Relaxed point defects in SrTa2N4 (Pnma)

Each is one defect in a periodic cell, named by the atoms that it adds and removes. Nearby atoms may have rearranged, and its site needn't be the most stable one. Unless it was free, the lattice is the bulk crystal's, which may come from another functional.

N in place of one Ta atom (N65Sr16Ta31, charge -6), loosely relaxed in r2SCAN+rVV10:
112
Lattice="-9.8513 -6.2679 0 9.8513 -6.2679 0 0 -6.2679 11.2655" pbc="T T T"
N -3.812 -5.484 0.237
N -3.816 -8.601 0.275
N 6.034 -8.632 0.274
N 6.045 -5.479 0.336
N -0.703 -11.757 0.838
N -0.679 -8.614 0.833
N -0.661 -5.488 0.821
N -0.679 -2.363 0.829
Ta 0.717 -10.177 1.211
Ta -5.6 -8.594 1.227
Ta 4.252 -8.624 1.23
Ta -9.143 -7.043 1.195
Ta 0.744 -7.036 1.186
Ta -5.609 -5.478 1.181
Ta 4.223 -5.473 1.164
Ta 0.743 -3.909 1.176
N 2.039 -11.756 1.643
N 2.047 -8.631 1.632
N 2.046 -2.344 1.621
Sr -2.466 -7.045 1.722
N 2.023 -5.487 1.694
Sr -2.468 -3.926 1.724
Sr -2.5 -10.182 1.794
Sr 7.35 -7.057 1.786
N 4.702 -10.201 2.45
N -5.2 -10.176 2.464
N 4.657 -7.06 2.465
N -5.155 -7.032 2.451
N -0.218 -13.32 3.172
N -0.213 -10.188 3.178
N -0.213 -7.062 3.167
N -0.214 -3.907 3.169
Sr -7.421 -7.065 3.9
Sr 2.422 -7.061 3.912
N -2.825 -5.495 3.887
Sr 2.415 -3.912 3.912
N -2.917 -11.75 3.985
Sr 2.456 -10.202 3.957
N -2.86 -8.676 3.954
N 6.984 -8.56 3.952
Ta -0.758 -11.734 4.531
Ta -4.24 -10.2 4.498
Ta 5.777 -10.171 4.491
Ta -0.703 -8.621 4.452
Ta 9.142 -8.567 4.459
Ta -4.063 -7.089 4.487
Ta 5.621 -7.058 4.498
Ta -0.717 -5.456 4.458
N 4.435 -11.736 4.767
N -5.649 -8.588 4.802
N 4.2 -8.634 4.812
N 4.187 -5.481 4.82
N -8.777 -8.628 5.428
N 1.073 -8.603 5.424
N 1.088 -5.485 5.413
N 3.437 -11.851 5.517
N 1.011 -11.754 5.482
N -1.143 -13.327 5.818
N -1.139 -10.179 5.825
N 8.736 -10.201 5.834
N -1.113 -7.043 5.834
N 5.73 -10.033 6.418
N -4.119 -7.203 6.415
N -4.241 -13.316 6.466
N -4.249 -10.18 6.466
Ta -5.718 -11.749 6.828
Ta -9.137 -10.197 6.84
Ta 4.247 -8.787 6.791
Ta -5.614 -8.433 6.775
Ta 0.717 -7.05 6.829
Ta 0.825 -13.341 6.874
Ta 0.801 -10.178 6.867
Sr 7.259 -11.754 7.337
N -7.013 -10.239 7.286
N 2.844 -6.992 7.289
Sr -2.394 -14.861 7.382
N 2.676 -13.595 7.447
Sr -2.452 -11.751 7.377
N 2.687 -9.909 7.385
Sr -2.4 -8.642 7.378
N 0.158 -14.936 8.107
N 0.236 -11.752 8.111
N 0.159 -8.575 8.107
N 0.207 -5.486 8.102
N -4.691 -11.754 8.832
N -4.665 -8.625 8.86
N 5.186 -8.614 8.858
N 5.311 -11.756 8.966
Sr 2.715 -11.747 9.209
Sr -7.358 -11.751 9.536
Sr 2.504 -8.592 9.549
Sr 2.504 -14.918 9.561
N -2.032 -16.45 9.666
N -2.015 -13.31 9.654
N -2.021 -10.19 9.653
N -2.031 -7.056 9.667
Ta -0.711 -14.915 10.089
Ta -4.221 -13.329 10.091
Ta 5.649 -13.315 10.099
Ta -0.619 -11.789 10.066
Ta 9.124 -11.782 10.096
Ta -4.22 -10.189 10.089
Ta 5.655 -10.209 10.101
Ta -0.711 -8.655 10.077
N 0.736 -13.319 10.433
N 0.734 -10.185 10.427
N 0.692 -16.463 10.461
N 0.693 -7.037 10.453
N -6.014 -13.317 11.037
N 3.843 -13.301 11.043
N -6.011 -10.195 11.043
N 3.843 -10.211 11.038

N in place of one Ta atom (N65Sr16Ta31, charge -1, atomic moments summing to 0.7 μB), loosely relaxed in r2SCAN+rVV10:
112
Lattice="-9.8513 -6.2679 0 9.8513 -6.2679 0 0 -6.2679 11.2655" pbc="T T T"
N -3.831 -8.617 0.191
N 6.029 -8.565 0.183
N 6.012 -5.467 0.212
N -4.098 -5.264 0.491
N -0.78 -11.742 0.808
N -0.743 -8.585 0.829
N -0.723 -5.474 0.826
N -0.706 -2.353 0.812
Ta 4.074 -8.476 0.994
Ta -5.677 -8.469 1.148
Ta 0.694 -10.22 1.192
Ta 0.678 -7.051 1.167
Ta -9.147 -7.015 1.183
Ta 4.188 -5.37 1.224
Ta 0.742 -3.902 1.16
N 2.021 -5.483 1.63
N -4.63 -5.074 1.624
N 2.01 -2.35 1.644
N 1.823 -11.741 1.695
N 2.002 -8.611 1.66
Sr -2.551 -7.027 1.706
Sr 7.318 -7.027 1.739
Sr -2.532 -10.16 1.761
Sr -2.404 -3.814 1.779
N 4.817 -10.298 2.233
N 4.666 -7.07 2.441
N -5.147 -10.266 2.499
N -5.079 -7.342 2.6
N -0.275 -13.331 3.178
N -0.278 -10.186 3.179
N -0.257 -7.059 3.178
N -0.222 -3.922 3.181
Sr 2.45 -10.232 3.836
Sr -7.387 -7.058 3.849
Sr 2.42 -7.076 3.879
Sr 2.419 -3.932 3.895
N -2.905 -11.791 4.009
N 6.951 -8.633 3.989
N -2.871 -5.519 3.997
N -2.867 -8.667 4.055
Ta -0.717 -11.75 4.444
Ta -0.71 -8.614 4.43
Ta 9.169 -8.612 4.449
Ta -4.18 -7.075 4.398
Ta 5.63 -7.077 4.414
Ta -4.223 -10.22 4.48
Ta -0.693 -5.477 4.45
Ta 5.691 -10.221 4.563
N 4.267 -11.738 4.779
N -5.631 -8.689 4.823
N 4.241 -8.708 4.767
N 4.214 -5.512 4.836
N 1.094 -11.762 5.386
N -8.751 -8.618 5.397
N 1.099 -8.644 5.398
N 1.1 -5.499 5.406
N -1.102 -13.33 5.846
N 8.758 -10.199 5.85
N -1.096 -10.214 5.859
N -1.086 -7.063 5.857
N -4.25 -13.352 6.443
N -4.235 -10.217 6.49
N 5.678 -10.196 6.484
N -4.259 -7.084 6.465
Ta 0.69 -13.32 6.795
Ta -5.653 -11.778 6.835
Ta 4.212 -11.816 6.815
Ta -9.144 -10.202 6.832
Ta 0.701 -10.192 6.785
Ta -5.633 -8.642 6.772
Ta 4.19 -8.632 6.784
Ta 0.699 -7.057 6.822
N 2.884 -13.317 7.234
N 2.916 -10.207 7.247
N -6.968 -10.205 7.276
N 2.895 -7.082 7.255
Sr -2.416 -14.893 7.383
Sr -2.439 -11.772 7.393
Sr 7.438 -11.773 7.381
Sr -2.414 -8.635 7.358
N 0.216 -14.89 8.061
N 0.239 -11.765 8.073
N 0.232 -8.633 8.07
N 0.252 -5.494 8.07
N 5.149 -11.739 8.786
N -4.666 -8.559 8.786
N 5.135 -8.64 8.781
N -4.685 -11.756 8.874
Sr 2.437 -14.848 9.408
Sr 2.491 -11.75 9.512
Sr 2.474 -8.646 9.474
N -2.034 -16.447 9.61
N -2.038 -7.047 9.601
N -2.057 -13.285 9.681
Sr -7.296 -11.742 9.702
N -2.029 -10.196 9.659
Ta -4.322 -13.46 10.025
Ta -4.344 -10.099 10.036
Ta -0.753 -14.88 10.122
Ta 5.701 -13.338 10.066
Ta -0.741 -11.74 10.087
Ta 9.133 -11.729 10.101
Ta 5.612 -10.266 10.12
Ta -0.725 -8.623 10.099
N 0.667 -16.446 10.446
N 0.679 -13.326 10.441
N 0.7 -10.179 10.437
N 0.674 -7.037 10.441
N -6.051 -9.96 10.898
N -6.028 -13.457 10.956
N 3.807 -13.313 10.979
N 3.812 -10.227 11.026

N in place of one Ta atom (N65Sr16Ta31, charge -3, atomic moments summing to 0.7 μB), loosely relaxed in r2SCAN+rVV10:
112
Lattice="-9.8513 -6.2679 0 9.8513 -6.2679 0 0 -6.2679 11.2655" pbc="T T T"
N -3.82 -8.594 0.278
N 6.031 -8.64 0.275
N -3.828 -5.482 0.253
N 6.048 -5.482 0.316
N -0.708 -11.756 0.817
N -0.695 -8.612 0.823
N -0.671 -5.487 0.802
N -0.693 -2.361 0.821
Ta 0.697 -10.18 1.171
Ta -5.607 -8.615 1.211
Ta 4.247 -8.591 1.206
Ta -9.155 -7.041 1.167
Ta 0.734 -7.038 1.176
Ta -5.624 -5.467 1.204
Ta 4.224 -5.469 1.152
Ta 0.736 -3.918 1.172
N 2.022 -11.755 1.63
N 2.022 -8.625 1.629
N 2.023 -2.349 1.629
Sr -2.478 -7.037 1.732
N 2.009 -5.487 1.673
Sr -2.475 -3.932 1.724
Sr -2.509 -10.184 1.789
Sr 7.342 -7.053 1.786
N 4.649 -7.053 2.448
N -5.207 -10.182 2.451
N 4.667 -10.195 2.482
N -5.191 -7.043 2.483
N -0.225 -13.322 3.167
N -0.224 -10.186 3.167
N -0.249 -7.044 3.166
N -0.249 -3.93 3.164
Sr 2.411 -10.152 3.856
N -2.908 -8.653 3.944
N 6.945 -8.572 3.935
Sr -7.454 -7.086 3.853
Sr 2.411 -7.039 3.892
Sr 2.406 -3.932 3.891
N -2.914 -11.745 3.999
N -2.997 -5.488 4.03
Ta -0.708 -11.744 4.505
Ta -4.258 -10.257 4.51
Ta 5.756 -10.046 4.452
Ta -0.676 -8.633 4.466
Ta 9.171 -8.591 4.466
Ta -4.109 -7.213 4.455
Ta 5.602 -7.014 4.51
Ta -0.712 -5.477 4.478
N -5.664 -8.62 4.811
N 4.187 -8.601 4.807
N 4.183 -5.483 4.821
N 4.067 -11.725 4.976
N 1.127 -11.758 5.419
N -8.764 -8.642 5.389
N 1.09 -8.599 5.388
N 1.067 -5.487 5.405
N -1.114 -13.321 5.802
N -1.111 -10.187 5.806
N 8.741 -10.187 5.837
N -1.108 -7.058 5.836
N 4.109 -11.802 6.155
N 5.744 -9.976 6.383
N -4.117 -7.256 6.393
N -4.218 -13.291 6.462
N -4.222 -10.214 6.462
Ta 0.815 -13.327 6.845
Ta -9.144 -10.182 6.841
Ta 0.816 -10.168 6.84
Ta 4.253 -8.726 6.808
Ta -5.61 -8.525 6.818
Ta 0.711 -7.045 6.841
Ta -5.697 -11.759 6.863
N 2.712 -13.623 7.349
Sr 7.23 -11.753 7.287
N -7.004 -10.251 7.292
N 2.734 -9.915 7.319
N 2.844 -6.988 7.29
Sr -2.383 -14.85 7.393
Sr -2.428 -11.753 7.377
Sr -2.385 -8.656 7.39
N 0.186 -14.92 8.083
N 0.286 -11.754 8.069
N 0.199 -8.598 8.082
N 0.206 -5.488 8.088
N -4.692 -11.755 8.84
N -4.669 -8.638 8.856
N 5.184 -8.605 8.856
N 5.309 -11.758 8.963
Sr 2.728 -11.756 9.197
Sr -7.362 -11.753 9.547
Sr 2.508 -8.6 9.541
N -2.031 -16.447 9.649
Sr 2.502 -14.911 9.552
N -2.008 -13.307 9.646
N -2.011 -10.197 9.644
N -2.03 -7.061 9.647
Ta -0.715 -14.884 10.09
Ta -4.222 -13.332 10.105
Ta 5.663 -13.312 10.09
Ta -0.617 -11.765 10.067
Ta 9.108 -11.763 10.068
Ta -4.221 -10.195 10.102
Ta 5.663 -10.213 10.094
Ta -0.709 -8.645 10.088
N 0.685 -16.459 10.438
N 0.731 -13.323 10.425
N 0.731 -10.185 10.423
N 0.687 -7.048 10.435
N 3.84 -13.314 11.038
N 3.84 -10.201 11.034
N -6.015 -13.316 11.058
N -6.015 -10.201 11.059

N in place of one Ta atom (N65Sr16Ta31, charge -5, atomic moments summing to 0.7 μB), loosely relaxed in r2SCAN+rVV10:
112
Lattice="-9.8513 -6.2679 0 9.8513 -6.2679 0 0 -6.2679 11.2655" pbc="T T T"
N -3.815 -8.583 0.285
N 6.029 -8.627 0.273
N -3.824 -5.481 0.273
N 6.046 -5.47 0.316
N -0.719 -11.777 0.808
N -0.675 -5.509 0.823
N -0.691 -2.359 0.815
N -0.692 -8.618 0.854
Ta -9.215 -6.963 1.109
Ta 0.727 -10.113 1.238
Ta -5.614 -8.591 1.217
Ta 4.248 -8.578 1.23
Ta 0.71 -6.961 1.21
Ta -5.63 -5.432 1.2
Ta 4.222 -5.45 1.167
Ta 0.73 -3.848 1.191
N 2.01 -11.767 1.631
N 2.044 -2.38 1.562
N 2.045 -8.638 1.663
N 2.025 -5.49 1.686
Sr -2.48 -3.92 1.746
Sr -2.507 -10.181 1.785
Sr 7.325 -7.051 1.785
Sr -2.5 -7.043 1.815
N -5.195 -10.179 2.448
N 4.692 -10.181 2.446
N -5.23 -7.048 2.475
N 4.662 -7.046 2.45
N -0.272 -13.34 3.165
N -0.223 -10.212 3.163
N -0.209 -7.073 3.172
N -0.204 -3.939 3.151
Sr -7.625 -7.262 3.717
N 6.999 -8.526 3.914
Sr 2.432 -7.083 3.912
Sr 2.423 -3.985 3.929
N -2.901 -11.726 3.987
Sr 2.487 -10.249 3.974
N -2.903 -8.613 3.984
N -2.796 -5.472 3.972
Ta -0.745 -5.347 4.445
Ta -0.763 -11.63 4.492
Ta -4.203 -10.096 4.528
Ta -0.75 -8.499 4.484
Ta 9.041 -8.457 4.495
Ta -4.325 -6.975 4.531
Ta 5.636 -6.988 4.545
Ta 5.812 -10.114 4.55
N -5.688 -8.729 4.818
N 4.253 -8.568 4.833
N 4.217 -5.499 4.837
N 4.484 -11.444 4.9
N 3.64 -12.36 5.022
N -8.789 -8.634 5.441
N 1.081 -8.593 5.413
N 1.084 -5.489 5.444
N 1.047 -11.757 5.451
N -1.145 -13.325 5.831
N -1.119 -10.18 5.835
N 8.738 -10.199 5.849
N -1.103 -7.071 5.853
N -4.16 -7.213 6.426
N -4.186 -13.267 6.495
N -4.211 -10.188 6.488
N 5.818 -9.933 6.468
Ta 0.863 -13.425 6.843
Ta -5.671 -11.756 6.842
Ta -9.126 -10.255 6.84
Ta 0.812 -10.266 6.834
Ta 4.263 -8.744 6.83
Ta -5.638 -8.49 6.808
Ta 0.743 -7.127 6.815
Sr 7.248 -11.76 7.306
N -6.994 -10.249 7.303
N 2.752 -9.959 7.288
N 2.875 -7.005 7.304
N 2.725 -13.581 7.43
Sr -2.417 -11.733 7.402
Sr -2.41 -8.633 7.386
Sr -2.357 -14.824 7.464
N 0.202 -14.916 8.114
N 0.265 -11.748 8.106
N 0.191 -8.592 8.104
N 0.2 -5.481 8.113
N -4.678 -11.749 8.854
N -4.68 -8.643 8.865
N 5.181 -8.599 8.874
N 5.302 -11.759 8.958
Sr 2.709 -11.751 9.212
Sr -7.358 -11.751 9.54
Sr 2.511 -8.61 9.542
Sr 2.508 -14.918 9.566
N -2.039 -7.057 9.635
N -2.027 -16.447 9.66
N -2 -13.302 9.663
N -2.033 -10.191 9.651
Ta 9.104 -11.821 10.032
Ta -0.679 -14.965 10.126
Ta -4.218 -13.345 10.125
Ta 5.644 -13.331 10.092
Ta -0.606 -11.857 10.065
Ta -4.213 -10.209 10.097
Ta 5.658 -10.231 10.099
Ta -0.695 -8.731 10.058
N 0.743 -13.326 10.446
N 0.721 -10.186 10.425
N 0.694 -7.04 10.41
N 0.693 -16.45 10.475
N -6.016 -13.32 11.046
N 3.836 -13.312 11.037
N 3.842 -10.214 11.026
N -6.02 -10.211 11.058

Sr in place of one N atom (N63Sr17Ta32, charge +5), loosely relaxed in r2SCAN+rVV10:
112
Lattice="-9.8513 -6.2679 0 9.8513 -6.2679 0 0 -6.2679 11.2655" pbc="T T T"
N -3.794 -8.625 0.181
N 6.059 -8.611 0.18
N -3.8 -5.483 0.186
N 6.026 -5.483 0.221
N -0.712 -11.751 0.849
N -0.711 -5.486 0.837
N -0.7 -8.643 0.864
N -0.698 -2.33 0.866
Ta 0.691 -10.198 1.124
Ta -5.572 -8.642 1.13
Ta 4.28 -8.585 1.127
Ta -9.158 -7.025 1.132
Ta -5.581 -5.479 1.135
Ta 0.744 -7.054 1.172
Ta 4.248 -5.48 1.18
Ta 0.743 -3.902 1.169
N 2.046 -8.61 1.525
N 2.047 -2.362 1.532
N 2.041 -11.755 1.634
N 2.022 -5.486 1.619
Sr -2.515 -10.174 1.747
Sr -2.489 -7.058 1.747
Sr 7.336 -7.066 1.746
Sr -2.49 -3.915 1.749
N 4.754 -10.167 2.433
N -5.099 -7.071 2.435
N -5.164 -10.175 2.454
N 4.685 -7.062 2.453
N -0.194 -7.083 3.198
N -0.196 -3.887 3.198
N -0.191 -13.255 3.267
N -0.182 -10.254 3.275
Sr 2.547 -9.932 3.532
Sr -7.31 -7.303 3.548
N -2.927 -11.755 3.909
Sr 2.425 -7.009 3.885
Sr 2.427 -3.966 3.882
N -2.884 -5.487 4.001
N -2.873 -8.631 4.082
N 6.975 -8.613 4.082
Ta -1.078 -11.753 4.394
Ta 5.624 -10.188 4.44
Ta -0.64 -8.62 4.435
Ta 9.216 -8.616 4.434
Ta -4.234 -7.027 4.433
Ta -4.27 -10.109 4.468
Ta 5.579 -7.113 4.469
Ta -0.787 -5.483 4.455
N 4.141 -11.758 4.777
N -5.613 -8.619 4.81
N 4.239 -8.62 4.811
N 4.235 -5.487 4.806
N 1.13 -5.485 5.428
N 1.119 -14.829 5.49
Sr 1.811 -11.734 5.483
N 1.117 -8.683 5.496
N -1.059 -7.035 5.825
N -1.061 -3.937 5.826
N -0.935 -13.193 5.902
N -0.941 -10.313 5.906
N -4.253 -13.321 6.465
N -4.256 -10.186 6.465
N 5.597 -10.205 6.458
N -4.247 -7.038 6.457
Ta -5.616 -11.766 6.79
Ta -9.096 -10.284 6.781
Ta 0.754 -6.96 6.782
Ta 4.413 -11.772 6.942
Ta -5.687 -8.646 6.851
Ta 4.159 -8.621 6.854
Ta 0.625 -13.582 7.134
Ta 0.614 -9.924 7.145
N 2.818 -13.286 7.24
N 2.812 -10.21 7.248
Sr -2.465 -14.902 7.313
N -6.969 -10.181 7.28
Sr -2.464 -8.603 7.316
N 2.884 -7.055 7.276
Sr -2.411 -11.754 7.447
Sr 7.507 -11.751 7.4
N 0.362 -11.756 7.991
N 0.245 -5.486 8.076
N 0.13 -15.046 8.182
N 0.128 -8.453 8.188
N -4.679 -11.755 8.802
N 5.18 -11.754 8.816
N -4.712 -8.606 8.785
N 5.137 -8.633 8.785
Sr -7.344 -11.751 9.522
Sr 2.512 -11.75 9.539
N -2.05 -16.466 9.632
Sr 2.488 -14.909 9.621
N -2.033 -13.319 9.612
N -2.033 -10.184 9.609
Sr 2.487 -8.592 9.622
N -2.052 -7.035 9.634
Ta -4.209 -13.315 10.046
Ta -4.206 -10.21 10.048
Ta -0.823 -14.891 10.142
Ta 5.661 -13.344 10.083
Ta 9.123 -11.757 10.121
Ta 5.66 -10.179 10.088
Ta -0.824 -8.621 10.145
Ta -0.704 -11.758 10.16
N 0.668 -16.475 10.437
N 0.663 -13.323 10.428
N 0.662 -10.18 10.427
N 0.666 -7.028 10.441
N -5.981 -13.311 11.043
N 3.86 -13.319 11.044
N -5.981 -10.197 11.043
N 3.858 -10.188 11.046

Sr in place of one Ta atom (N64Sr17Ta31, charge -3), loosely relaxed in r2SCAN+rVV10:
112
Lattice="-9.8513 -6.2679 0 9.8513 -6.2679 0 0 -6.2679 11.2655" pbc="T T T"
N -3.661 -5.488 0.043
N -3.794 -8.643 0.191
N 6.058 -8.601 0.194
N 6.035 -5.489 0.199
N -0.8 -11.755 0.803
N -0.728 -8.607 0.812
N -0.695 -5.487 0.814
N -0.726 -2.366 0.813
Ta 0.67 -10.179 1.202
Ta -5.588 -8.638 1.152
Ta 4.265 -8.599 1.153
Ta -9.184 -7.052 1.201
Ta 0.731 -7.052 1.151
Ta 4.25 -5.484 1.166
Ta 0.73 -3.911 1.153
Sr -5.751 -5.482 1.461
N 1.992 -8.624 1.643
N 2.015 -5.487 1.629
N 1.993 -2.349 1.64
Sr -2.495 -7.061 1.709
Sr -2.496 -3.917 1.708
N 1.734 -11.753 1.834
Sr -2.538 -10.189 1.763
Sr 7.313 -7.056 1.765
N -5.154 -10.258 2.453
N 4.696 -6.98 2.452
N 4.819 -9.798 2.598
N -5.028 -7.439 2.595
N -0.303 -13.337 3.196
N -0.303 -10.168 3.196
N -0.248 -7.054 3.183
N -0.248 -3.915 3.183
Sr 2.413 -10.141 3.924
Sr -7.44 -7.102 3.923
Sr 2.431 -7.048 3.869
N -2.898 -5.487 3.935
Sr 2.432 -3.927 3.869
N -2.889 -11.755 4.026
N -2.854 -8.65 4.073
N 6.998 -8.592 4.073
Ta 5.669 -10.145 4.391
Ta -0.722 -8.61 4.442
Ta 9.13 -8.625 4.443
Ta -4.186 -7.076 4.39
Ta -0.695 -5.484 4.448
Ta -0.731 -11.751 4.462
Ta -4.231 -10.188 4.491
Ta 5.617 -7.032 4.494
N 4.225 -11.757 4.706
N -5.621 -8.674 4.849
N 4.227 -5.486 4.825
N 4.233 -8.564 4.85
N 1.091 -11.753 5.397
N -8.762 -8.627 5.412
N 1.089 -8.612 5.411
N 1.108 -5.486 5.389
N -1.088 -13.313 5.872
N -1.088 -10.196 5.872
N 8.758 -10.208 5.858
N -1.094 -7.033 5.858
N 5.591 -10.201 6.443
N -4.258 -7.041 6.442
N -4.228 -13.3 6.485
N -4.228 -10.206 6.484
Ta 4.241 -11.764 6.732
Ta 0.705 -13.323 6.819
Ta -5.656 -11.763 6.848
Ta -9.133 -10.192 6.821
Ta 0.705 -10.19 6.819
Ta -5.632 -8.614 6.842
Ta 4.219 -8.646 6.843
Ta 0.719 -7.053 6.82
N 2.885 -13.313 7.235
N 2.883 -10.193 7.234
N -6.968 -10.186 7.287
N 2.883 -7.052 7.286
Sr -2.428 -14.892 7.358
Sr -2.43 -11.752 7.385
Sr 7.431 -11.753 7.377
Sr -2.428 -8.613 7.358
N 0.257 -14.897 8.077
N 0.261 -11.755 8.078
N 0.256 -8.613 8.077
N 0.263 -5.488 8.064
N -4.739 -11.755 8.794
N 5.169 -11.758 8.778
N 5.183 -8.657 8.769
N -4.668 -8.59 8.772
Sr 2.495 -14.868 9.511
N -1.958 -13.345 9.541
Sr 2.514 -11.752 9.491
N -1.957 -10.161 9.543
Sr 2.494 -8.636 9.513
N -2.01 -16.453 9.579
Sr -7.332 -11.753 9.577
N -2.009 -7.052 9.58
Ta 5.623 -13.321 10.044
Ta 5.624 -10.178 10.042
Ta -0.732 -14.891 10.072
Ta -4.264 -13.274 10.128
Ta -0.758 -11.756 10.087
Ta 9.122 -11.756 10.109
Ta -4.267 -10.221 10.125
Ta -0.732 -8.624 10.071
N 0.709 -13.318 10.436
N 0.709 -10.188 10.437
N 0.693 -16.472 10.461
N 0.692 -7.033 10.46
N -6.009 -13.456 10.969
N 3.845 -13.299 10.999
N 3.846 -10.209 10.998
N -6.009 -10.05 10.967

Sr in place of one Ta atom (N64Sr17Ta31, charge -2, atomic moments summing to 0.7 μB), loosely relaxed in r2SCAN+rVV10:
112
Lattice="-9.8513 -6.2679 0 9.8513 -6.2679 0 0 -6.2679 11.2655" pbc="T T T"
N -3.644 -5.487 0.053
N -3.796 -8.648 0.183
N 6.056 -8.593 0.183
N 6.034 -5.487 0.198
N -0.798 -11.754 0.808
N -0.723 -8.608 0.816
N -0.703 -5.487 0.814
N -0.722 -2.363 0.816
Ta 0.669 -10.181 1.202
Ta -5.581 -8.659 1.165
Ta 4.269 -8.58 1.165
Ta -9.184 -7.053 1.201
Ta 0.728 -7.055 1.152
Ta 4.231 -5.485 1.161
Ta 0.727 -3.909 1.154
Sr -5.746 -5.485 1.479
N 2.003 -8.626 1.628
N 2.011 -5.486 1.625
N 2.004 -2.348 1.624
Sr -2.488 -7.072 1.711
Sr -2.489 -3.904 1.71
N 1.74 -11.753 1.829
Sr -2.536 -10.192 1.768
Sr 7.315 -7.052 1.768
N -5.153 -10.261 2.451
N 4.698 -6.977 2.45
N 4.827 -9.789 2.589
N -5.02 -7.448 2.587
N -0.297 -13.337 3.194
N -0.298 -10.169 3.193
N -0.241 -7.058 3.181
N -0.241 -3.911 3.18
Sr 2.41 -10.138 3.928
Sr -7.442 -7.104 3.927
Sr 2.43 -7.047 3.87
N -2.901 -5.486 3.932
Sr 2.431 -3.928 3.87
N -2.891 -11.755 4.029
N -2.858 -8.647 4.075
N 6.996 -8.595 4.076
Ta 5.674 -10.149 4.396
Ta -0.719 -8.608 4.439
Ta 9.133 -8.624 4.439
Ta -4.18 -7.067 4.395
Ta -0.73 -11.749 4.466
Ta -4.23 -10.192 4.502
Ta 5.618 -7.025 4.502
Ta -0.687 -5.483 4.454
N 4.212 -11.758 4.699
N -5.622 -8.673 4.842
N 4.232 -8.567 4.844
N 4.224 -5.486 4.827
N 1.09 -11.752 5.403
N -8.763 -8.626 5.418
N 1.087 -8.611 5.418
N 1.109 -5.485 5.392
N -1.089 -13.311 5.872
N -1.09 -10.198 5.871
N 8.758 -10.21 5.855
N -1.093 -7.03 5.855
N 5.592 -10.201 6.442
N -4.258 -7.04 6.441
N -4.226 -13.304 6.487
N -4.225 -10.2 6.486
Ta 4.236 -11.767 6.716
Ta 0.701 -13.325 6.819
Ta -5.656 -11.767 6.849
Ta -9.135 -10.193 6.825
Ta 0.702 -10.191 6.818
Ta 4.214 -8.652 6.828
Ta -5.639 -8.616 6.828
Ta 0.716 -7.054 6.826
N 2.886 -13.315 7.233
N 2.883 -10.189 7.234
N -6.968 -10.185 7.285
N 2.882 -7.051 7.285
Sr -2.427 -14.896 7.353
Sr -2.432 -11.752 7.39
Sr 7.429 -11.753 7.377
Sr -2.428 -8.609 7.352
N 0.242 -14.895 8.085
N 0.258 -11.755 8.083
N 0.242 -8.615 8.085
N 0.259 -5.487 8.068
N -4.733 -11.755 8.788
N 5.168 -11.756 8.779
N 5.179 -8.655 8.772
N -4.673 -8.587 8.771
Sr 2.489 -14.872 9.516
Sr 2.519 -11.752 9.475
Sr 2.489 -8.631 9.517
N -2.012 -16.452 9.587
N -1.985 -13.323 9.586
Sr -7.334 -11.752 9.573
N -1.984 -10.181 9.586
N -2.011 -7.053 9.587
Ta -0.734 -14.898 10.081
Ta -4.274 -13.327 10.071
Ta 5.626 -13.307 10.05
Ta -0.726 -11.755 10.088
Ta 9.124 -11.755 10.113
Ta -4.275 -10.179 10.072
Ta 5.625 -10.2 10.051
Ta -0.735 -8.616 10.079
N 0.708 -13.321 10.435
N 0.708 -10.185 10.435
N 0.69 -16.471 10.459
N 0.69 -7.034 10.459
N -5.982 -13.43 10.97
N 3.841 -13.294 10.992
N 3.841 -10.214 10.991
N -5.981 -10.077 10.97
